Relaxed structures from a DFT study of interstitial Cr at the 90° Shockley partial in Si (Fd-3m)

They can include metastable forms and reference structures, such as a clean host or a free molecule. Learned potentials proposed many of the starting structures, and made any amorphous part.

The defect in the dipole's cell (CrSi576, net moment 4 μB), relaxed in r2SCAN:
577
Lattice="18.8433 -18.9121 -0.0004 21.0148 18.9121 -0.0003 0 0 15.3992" pbc="T T T"
Si 16.462 -12.989 0.044
Si 23.086 -12.989 0.043
Si 18.676 -12.201 0.037
Si 25.258 -12.154 0.036
Si 11.931 -9.851 0.031
Si 14.17 -9.05 -0.002
Si 9.706 -5.789 0.047
Si 30.746 3.378 0.049
Si 32.953 6.661 0.045
Si 26.254 9.057 0.003
Si 21.785 9.852 -0.002
Si 28.494 9.855 0.033
Si 15.17 12.171 0.032
Si 21.755 12.212 0.038
Si 17.345 13.001 0.039
Si 23.97 12.999 0.048
Si 21.012 -16.151 0.099
Si 16.57 -15.349 0.084
Si 7.475 -6.657 0.052
Si 9.696 -3.373 0.068
Si 31.798 -2.875 0.101
Si 5.07 -2.748 0.108
Si 35.377 2.751 0.086
Si 8.648 2.899 0.128
Si 4.344 3.57 0.1
Si 30.719 5.794 0.051
Si 17.25 15.353 0.089
Si 23.874 15.359 0.091
Si 19.426 16.162 0.095
Si 37.962 -0.392 0.178
Si 2.487 0.404 0.189
Si 35.708 0.398 0.233
Si 4.743 -0.392 0.259
Si 31.346 -0.581 0.434
Si 9.091 0.62 0.531
Si 29.064 -0.656 1.434
Si 11.359 0.629 1.424
Si 15.739 -0.396 1.692
Si 24.64 0.404 1.702
Si 26.371 -5.918 1.849
Si 26.431 -3.578 1.814
Si 13.147 -3.475 1.823
Si 19.896 -3.541 1.829
Si 28.657 -2.921 1.813
Si 15.447 -2.742 1.819
Si 22.13 -2.735 1.821
Si 22.388 -0.385 1.763
Si 18 0.395 1.756
Si 18.28 2.744 1.817
Si 24.945 2.744 1.829
Si 11.775 2.912 1.784
Si 27.242 3.483 1.837
Si 13.989 3.598 1.803
Si 20.516 3.551 1.832
Si 14.052 5.936 1.843
Si 15.297 -9.837 1.928
Si 21.949 -9.842 1.918
Si 28.522 -9.793 1.865
Si 17.528 -9.054 1.917
Si 24.145 -9.034 1.908
Si 30.74 -6.782 1.86
Si 17.559 -6.691 1.875
Si 24.165 -6.689 1.869
Si 13.084 -5.856 1.879
Si 19.791 -5.9 1.868
Cr 29.645 1.7 1.874
Si 20.627 5.91 1.869
Si 27.334 5.864 1.887
Si 16.258 6.705 1.866
Si 22.859 6.702 1.879
Si 9.687 6.802 1.86
Si 16.281 9.049 1.905
Si 22.896 9.065 1.919
Si 11.905 9.813 1.865
Si 25.128 9.848 1.932
Si 18.477 9.855 1.917
Si 17.702 -16.144 2.019
Si 19.898 -15.349 2.016
Si 13.097 -13.007 1.978
Si 19.79 -12.993 1.969
Si 15.327 -12.207 1.964
Si 21.987 -12.196 1.962
Si 10.814 -9.029 1.958
Si 10.827 -6.623 1.96
Si 32.917 -5.973 1.96
Si 6.319 -5.887 1.982
Si 32.861 -3.641 2.022
Si 6.247 -3.515 2.02
Si 34.996 -2.763 2.024
Si 8.467 -2.649 2.029
Si 32.037 2.666 2.046
Si 5.441 2.769 2.036
Si 34.238 3.538 2.01
Si 7.569 3.663 2.04
Si 7.509 5.995 1.967
Si 29.592 6.625 1.96
Si 29.609 9.032 1.959
Si 18.443 12.209 1.959
Si 25.107 12.219 1.968
Si 20.64 13.004 1.969
Si 20.538 15.359 2.014
Si 22.735 16.152 2.023
Si 1.418 -0.399 2.107
Si 39.025 0.409 2.101
Si 34.639 -0.418 2.177
Si 5.809 0.422 2.208
Si 32.351 0.296 2.335
Si 8.088 -0.311 2.39
Si 12.372 -0.304 3.419
Si 27.94 0.311 3.482
Si 25.68 -0.387 3.62
Si 14.664 0.406 3.591
Si 25.414 -2.738 3.731
Si 12.024 -2.647 3.74
Si 19.07 -0.4 3.691
Si 21.321 0.409 3.697
Si 14.994 2.75 3.72
Si 17.216 3.54 3.746
Si 10.774 3.76 3.734
Si 18.64 -9.842 3.847
Si 25.226 -9.822 3.837
Si 14.168 -9.052 3.849
Si 20.854 -9.048 3.838
Si 27.423 -9.047 3.793
Si 14.196 -6.67 3.808
Si 20.882 -6.69 3.798
Si 27.424 -6.727 3.777
Si 29.645 -6.057 3.778
Si 16.451 -5.904 3.795
Si 23.096 -5.886 3.789
Si 29.661 -3.753 3.76
Si 16.548 -3.54 3.751
Si 23.194 -3.53 3.75
Si 18.809 -2.752 3.751
Si 28.305 2.673 3.818
Si 21.597 2.76 3.756
Si 23.856 3.551 3.762
Si 17.322 5.896 3.786
Si 23.964 5.912 3.801
Si 10.78 6.066 3.773
Si 12.999 6.743 3.772
Si 19.536 6.7 3.798
Si 26.218 6.677 3.815
Si 13.002 9.063 3.792
Si 19.57 9.059 3.837
Si 15.199 9.839 3.834
Si 21.785 9.852 3.848
Si 21.012 -16.152 3.949
Si 16.567 -15.349 3.939
Si 16.46 -12.99 3.896
Si 23.085 -12.991 3.893
Si 18.675 -12.202 3.888
Si 25.257 -12.156 3.886
Si 11.928 -9.853 3.882
Si 7.476 -6.657 3.901
Si 9.706 -5.789 3.897
Si 9.696 -3.373 3.917
Si 30.721 3.373 3.922
Si 4.343 3.569 3.95
Si 30.712 5.791 3.891
Si 32.947 6.658 3.9
Si 26.253 9.058 3.852
Si 28.494 9.855 3.884
Si 15.169 12.173 3.88
Si 21.755 12.212 3.888
Si 17.343 13.002 3.89
Si 23.97 12.999 3.898
Si 17.247 15.354 3.943
Si 23.874 15.358 3.94
Si 19.423 16.162 3.946
Si 31.782 -2.877 3.961
Si 5.07 -2.748 3.957
Si 37.952 -0.393 4.03
Si 2.487 0.403 4.039
Si 35.373 2.753 3.96
Si 8.648 2.899 3.977
Si 4.743 -0.392 4.108
Si 35.692 0.396 4.088
Si 31.314 -0.597 4.329
Si 9.092 0.62 4.381
Si 29.051 -0.605 5.284
Si 11.359 0.63 5.273
Si 15.737 -0.396 5.543
Si 28.643 -2.891 5.646
Si 22.386 -0.385 5.623
Si 17.997 0.395 5.609
Si 24.638 0.409 5.573
Si 11.775 2.912 5.633
Si 28.521 -9.794 5.716
Si 30.74 -6.787 5.714
Si 17.558 -6.693 5.726
Si 24.163 -6.691 5.718
Si 13.085 -5.855 5.729
Si 19.79 -5.901 5.718
Si 26.369 -5.921 5.697
Si 26.43 -3.582 5.661
Si 13.147 -3.474 5.674
Si 19.895 -3.542 5.68
Si 15.447 -2.742 5.67
Si 22.129 -2.735 5.674
Si 18.278 2.744 5.669
Si 24.948 2.753 5.686
Si 27.238 3.513 5.742
Si 13.989 3.598 5.653
Si 20.513 3.551 5.684
Si 14.052 5.936 5.693
Si 20.626 5.91 5.72
Si 27.331 5.885 5.745
Si 16.257 6.705 5.715
Si 22.859 6.702 5.731
Si 9.687 6.801 5.71
Si 11.906 9.81 5.717
Si 13.092 -13.021 5.829
Si 19.79 -12.993 5.819
Si 15.319 -12.212 5.814
Si 21.986 -12.197 5.812
Si 15.294 -9.841 5.778
Si 21.948 -9.843 5.767
Si 17.526 -9.056 5.767
Si 10.815 -9.027 5.808
Si 24.143 -9.035 5.758
Si 10.827 -6.622 5.809
Si 32.917 -5.975 5.809
Si 6.319 -5.888 5.832
Si 7.509 5.994 5.817
Si 29.597 6.626 5.812
Si 16.281 9.049 5.754
Si 29.611 9.032 5.809
Si 22.896 9.065 5.769
Si 25.128 9.848 5.782
Si 18.477 9.855 5.766
Si 18.442 12.209 5.809
Si 25.107 12.219 5.817
Si 20.64 13.004 5.818
Si 17.702 -16.143 5.872
Si 19.898 -15.349 5.866
Si 32.859 -3.642 5.877
Si 6.248 -3.515 5.869
Si 34.992 -2.759 5.876
Si 8.468 -2.649 5.878
Si 39.023 0.409 5.95
Si 31.958 2.644 5.875
Si 5.442 2.769 5.885
Si 34.178 3.519 5.862
Si 7.569 3.663 5.889
Si 20.538 15.36 5.864
Si 22.735 16.152 5.872
Si 1.416 -0.4 5.956
Si 34.619 -0.413 6.034
Si 5.811 0.422 6.056
Si 8.089 -0.311 6.239
Si 32.331 0.305 6.204
Si 12.371 -0.304 7.269
Si 28.04 0.311 7.283
Si 14.663 0.406 7.442
Si 19.069 -0.399 7.543
Si 25.744 -0.393 7.457
Si 27.423 -9.045 7.643
Si 20.884 -6.69 7.648
Si 27.426 -6.725 7.625
Si 29.644 -6.047 7.624
Si 16.451 -5.903 7.646
Si 23.098 -5.885 7.639
Si 29.651 -3.742 7.591
Si 16.549 -3.54 7.601
Si 23.2 -3.529 7.6
Si 18.809 -2.751 7.602
Si 25.422 -2.737 7.578
Si 12.024 -2.647 7.59
Si 21.319 0.41 7.552
Si 28.4 2.649 7.614
Si 14.993 2.75 7.57
Si 21.596 2.761 7.607
Si 17.214 3.54 7.596
Si 23.855 3.553 7.616
Si 10.773 3.76 7.584
Si 17.321 5.896 7.635
Si 10.78 6.065 7.623
Si 12.998 6.742 7.623
Si 19.535 6.701 7.648
Si 13.003 9.062 7.643
Si 16.458 -12.99 7.744
Si 23.086 -12.99 7.743
Si 18.673 -12.202 7.737
Si 25.258 -12.155 7.736
Si 11.93 -9.851 7.732
Si 18.639 -9.842 7.696
Si 25.227 -9.822 7.687
Si 14.169 -9.05 7.699
Si 20.854 -9.048 7.687
Si 14.197 -6.669 7.658
Si 9.706 -5.789 7.747
Si 30.72 5.792 7.747
Si 23.964 5.915 7.653
Si 26.216 6.687 7.673
Si 32.95 6.662 7.749
Si 19.57 9.059 7.686
Si 26.252 9.064 7.706
Si 15.199 9.838 7.683
Si 21.785 9.852 7.698
Si 28.495 9.856 7.734
Si 15.17 12.172 7.729
Si 21.755 12.212 7.737
Si 17.344 13.003 7.739
Si 23.97 12.999 7.747
Si 21.014 -16.151 7.798
Si 16.558 -15.35 7.785
Si 7.476 -6.657 7.751
Si 9.696 -3.372 7.767
Si 31.78 -2.884 7.817
Si 5.071 -2.749 7.807
Si 35.361 2.755 7.799
Si 8.648 2.899 7.827
Si 30.73 3.377 7.766
Si 4.345 3.569 7.799
Si 17.247 15.355 7.792
Si 23.875 15.358 7.789
Si 19.423 16.162 7.795
Si 37.951 -0.392 7.878
Si 2.491 0.404 7.885
Si 35.691 0.4 7.937
Si 4.746 -0.392 7.956
Si 31.333 -0.606 8.21
Si 9.091 0.62 8.231
Si 29.069 -0.611 9.137
Si 11.358 0.63 9.124
Si 15.736 -0.396 9.393
Si 24.674 0.404 9.408
Si 26.371 -5.919 9.546
Si 26.436 -3.58 9.509
Si 13.147 -3.475 9.524
Si 19.899 -3.54 9.53
Si 28.651 -2.893 9.493
Si 15.446 -2.742 9.52
Si 22.135 -2.734 9.522
Si 22.409 -0.384 9.463
Si 17.995 0.396 9.46
Si 18.277 2.745 9.519
Si 24.967 2.749 9.528
Si 11.774 2.912 9.484
Si 27.269 3.482 9.538
Si 13.988 3.598 9.503
Si 20.512 3.552 9.534
Si 14.052 5.936 9.543
Si 15.296 -9.839 9.628
Si 21.949 -9.842 9.617
Si 28.521 -9.793 9.565
Si 17.527 -9.054 9.616
Si 24.144 -9.034 9.607
Si 30.739 -6.781 9.561
Si 17.56 -6.692 9.575
Si 24.166 -6.69 9.568
Si 13.084 -5.855 9.579
Si 19.792 -5.9 9.568
Si 20.625 5.911 9.57
Si 27.338 5.863 9.585
Si 16.257 6.705 9.564
Si 22.858 6.704 9.581
Si 9.687 6.802 9.56
Si 16.281 9.048 9.603
Si 22.896 9.066 9.619
Si 11.904 9.814 9.565
Si 18.477 9.855 9.615
Si 25.127 9.852 9.634
Si 17.702 -16.142 9.716
Si 19.898 -15.348 9.714
Si 13.095 -13.018 9.678
Si 19.79 -12.993 9.668
Si 15.322 -12.21 9.664
Si 21.987 -12.196 9.661
Si 10.815 -9.027 9.658
Si 10.827 -6.622 9.659
Si 32.92 -5.98 9.66
Si 6.32 -5.887 9.682
Si 32.863 -3.649 9.728
Si 6.248 -3.515 9.719
Si 34.993 -2.758 9.726
Si 8.467 -2.649 9.728
Si 31.966 2.654 9.724
Si 5.442 2.769 9.735
Si 34.186 3.522 9.712
Si 7.569 3.663 9.739
Si 7.509 5.995 9.667
Si 29.597 6.627 9.66
Si 29.611 9.031 9.659
Si 18.443 12.208 9.657
Si 25.106 12.222 9.669
Si 20.641 13.004 9.667
Si 20.54 15.359 9.711
Si 22.737 16.152 9.721
Si 1.423 -0.399 9.801
Si 39.033 0.411 9.791
Si 34.633 -0.41 9.888
Si 5.81 0.422 9.906
Si 8.088 -0.311 10.09
Si 32.351 0.317 10.068
Si 12.37 -0.304 11.119
Si 28.057 0.306 11.144
Si 25.757 -0.393 11.308
Si 14.661 0.406 11.292
Si 29.655 -3.738 11.444
Si 23.205 -3.527 11.45
Si 25.428 -2.736 11.428
Si 12.023 -2.647 11.44
Si 19.076 -0.399 11.388
Si 21.331 0.408 11.392
Si 28.406 2.649 11.444
Si 14.993 2.75 11.42
Si 17.214 3.541 11.446
Si 10.773 3.76 11.435
Si 18.641 -9.841 11.546
Si 25.228 -9.821 11.537
Si 14.17 -9.049 11.548
Si 20.856 -9.046 11.537
Si 27.424 -9.044 11.493
Si 14.198 -6.668 11.508
Si 20.886 -6.688 11.497
Si 27.427 -6.723 11.476
Si 29.646 -6.043 11.476
Si 16.452 -5.902 11.495
Si 23.1 -5.883 11.488
Si 16.55 -3.539 11.45
Si 18.811 -2.751 11.45
Si 21.601 2.759 11.452
Si 23.862 3.549 11.455
Si 17.32 5.898 11.486
Si 23.967 5.912 11.5
Si 10.779 6.066 11.473
Si 12.998 6.744 11.473
Si 19.535 6.701 11.498
Si 26.222 6.678 11.512
Si 13.002 9.065 11.493
Si 19.57 9.059 11.536
Si 15.2 9.835 11.533
Si 21.784 9.853 11.548
Si 21.013 -16.151 11.647
Si 16.565 -15.347 11.634
Si 16.462 -12.989 11.593
Si 23.086 -12.99 11.592
Si 18.676 -12.2 11.587
Si 25.258 -12.155 11.586
Si 11.931 -9.851 11.581
Si 7.476 -6.657 11.602
Si 9.706 -5.789 11.596
Si 9.696 -3.373 11.617
Si 35.371 2.758 11.645
Si 30.737 3.378 11.615
Si 4.345 3.569 11.648
Si 30.722 5.792 11.595
Si 32.953 6.662 11.597
Si 26.254 9.058 11.552
Si 28.495 9.855 11.583
Si 15.173 12.167 11.578
Si 21.755 12.213 11.588
Si 17.346 13.001 11.588
Si 23.97 13 11.599
Si 17.252 15.352 11.639
Si 23.874 15.359 11.64
Si 19.428 16.162 11.643
Si 31.788 -2.886 11.665
Si 5.07 -2.748 11.657
Si 37.971 -0.391 11.72
Si 2.488 0.404 11.736
Si 8.648 2.899 11.677
Si 4.744 -0.392 11.807
Si 35.724 0.406 11.775
Si 31.354 -0.605 12.058
Si 9.09 0.62 12.081
Si 29.09 -0.602 13.005
Si 11.358 0.63 12.974
Si 15.738 -0.396 13.24
Si 28.655 -2.884 13.346
Si 22.408 -0.385 13.311
Si 17.998 0.396 13.304
Si 24.672 0.4 13.256
Si 11.774 2.912 13.334
Si 27.252 3.493 13.348
Si 28.522 -9.792 13.416
Si 30.74 -6.779 13.412
Si 17.56 -6.691 13.425
Si 24.167 -6.688 13.418
Si 13.085 -5.855 13.428
Si 19.792 -5.9 13.417
Si 26.373 -5.916 13.397
Si 26.44 -3.577 13.361
Si 13.147 -3.474 13.373
Si 19.9 -3.541 13.379
Si 15.447 -2.742 13.368
Si 22.136 -2.735 13.371
Si 18.279 2.745 13.366
Si 24.958 2.746 13.375
Si 13.988 3.598 13.353
Si 20.515 3.552 13.38
Si 14.052 5.937 13.393
Si 20.627 5.91 13.418
Si 27.337 5.87 13.434
Si 16.257 6.705 13.416
Si 22.86 6.702 13.428
Si 9.687 6.803 13.41
Si 11.905 9.816 13.416
Si 13.099 -13.018 13.526
Si 19.791 -12.992 13.518
Si 15.324 -12.209 13.513
Si 21.988 -12.196 13.511
Si 15.297 -9.839 13.477
Si 21.95 -9.841 13.467
Si 17.528 -9.054 13.466
Si 10.815 -9.027 13.507
Si 24.146 -9.032 13.457
Si 10.827 -6.622 13.509
Si 32.923 -5.983 13.508
Si 6.319 -5.887 13.532
Si 7.509 5.995 13.517
Si 29.6 6.624 13.508
Si 16.281 9.049 13.455
Si 29.611 9.031 13.51
Si 22.896 9.065 13.468
Si 25.129 9.847 13.481
Si 18.477 9.855 13.466
Si 18.443 12.208 13.508
Si 25.107 12.218 13.517
Si 20.641 13.004 13.518
Si 17.705 -16.142 13.565
Si 19.9 -15.348 13.563
Si 32.872 -3.655 13.573
Si 6.247 -3.514 13.569
Si 35 -2.76 13.57
Si 8.467 -2.649 13.578
Si 39.029 0.41 13.646
Si 31.981 2.643 13.564
Si 5.441 2.77 13.585
Si 34.192 3.523 13.557
Si 7.568 3.663 13.589
Si 20.539 15.36 13.562
Si 22.736 16.153 13.572
Si 1.42 -0.399 13.655
Si 34.667 -0.408 13.714
Si 5.808 0.422 13.757
Si 8.087 -0.311 13.94
Si 32.406 0.317 13.891
Si 12.371 -0.304 14.968
Si 28.028 0.295 14.985
Si 14.664 0.406 15.141
Si 19.073 -0.399 15.235
Si 25.732 -0.397 15.168
Si 21.325 0.409 15.238
Si 27.424 -9.042 15.343
Si 20.884 -6.69 15.347
Si 27.428 -6.721 15.326
Si 29.647 -6.039 15.327
Si 16.452 -5.903 15.344
Si 23.098 -5.886 15.338
Si 29.666 -3.731 15.291
Si 16.549 -3.54 15.3
Si 23.2 -3.53 15.301
Si 18.81 -2.751 15.299
Si 25.422 -2.74 15.278
Si 12.024 -2.647 15.29
Si 14.994 2.75 15.269
Si 28.349 2.664 15.267
Si 21.599 2.76 15.301
Si 17.216 3.54 15.295
Si 23.86 3.55 15.305
Si 10.773 3.76 15.284
Si 17.322 5.897 15.335
Si 23.965 5.912 15.349
Si 10.779 6.066 15.323
Si 12.998 6.743 15.322
Si 19.536 6.7 15.347
Si 13.002 9.064 15.342
Si 18.641 -9.841 15.396
Si 25.228 -9.82 15.387
Si 20.855 -9.048 15.387
Si 14.197 -6.669 15.357
Si 26.22 6.675 15.364
Si 19.57 9.059 15.386
Si 15.199 9.838 15.385
